Relaxed structures from a DFT study of the gas-phase ligand exchange Pt(CH3)3Cp + AlH3 → PtH(CH3)3 + AlH2Cp

They can include metastable forms and fragments. Learned potentials proposed many of the starting structures.

The products' complex (1 Al, 8 C, 17 H and 1 Pt atoms, singlet), relaxed in ωB97X-D3(BJ):
27
pbc="F F F"
Pt -0.426 -0.681 0.324
C 1.794 -0.944 -0.605
H 2.414 -1.684 -0.076
H 2.481 -0.29 -1.188
H 1.229 -1.465 -1.386
C -1.392 -1.743 -1.165
H -1.817 -1.041 -1.903
H -2.214 -2.362 -0.776
H -0.69 -2.412 -1.69
C -0.189 -2.479 1.268
H -1.155 -2.971 1.441
H 0.315 -2.321 2.232
H 0.429 -3.127 0.63
C -0.203 1.398 -1.071
H -0.101 0.852 -2.009
C -1.396 1.632 -0.377
H -2.371 1.218 -0.635
C -1.147 2.636 0.625
H -1.884 2.998 1.345
C 0.171 3.023 0.549
H 0.661 3.762 1.187
C 0.85 2.227 -0.465
H 1.684 2.617 -1.059
Al 1.601 0.68 0.646
H 2.92 0.896 1.49
H -1.805 -0.628 1.004
H 0.241 0.212 1.666

An intermediate (1 Al, 8 C, 17 H and 1 Pt atoms, singlet), relaxed in ωB97X-D3(BJ):
27
pbc="F F F"
Pt 0.609 0.439 -0.121
C 0.32 0.209 -2.158
H 1.229 0.479 -2.716
H -0.5 0.852 -2.515
H 0.069 -0.839 -2.38
C 0.148 2.426 -0.402
H 0.587 3.048 0.392
H 0.498 2.795 -1.377
H -0.95 2.531 -0.37
C 2.547 0.934 -0.521
H 3.038 1.256 0.407
H 2.593 1.745 -1.259
H 3.051 0.044 -0.923
C -1.634 -0.087 1.152
H -1.722 0.925 1.546
C -1.889 -0.492 -0.158
H -2.166 0.165 -0.983
C -1.877 -1.934 -0.197
H -2.022 -2.535 -1.096
C -1.611 -2.412 1.064
H -1.529 -3.463 1.351
C -1.372 -1.284 1.964
H -1.614 -1.317 3.033
Al 0.642 -1.086 1.776
H 1.619 -1.775 2.807
H 0.994 -1.288 0.074
H 0.943 0.665 1.607
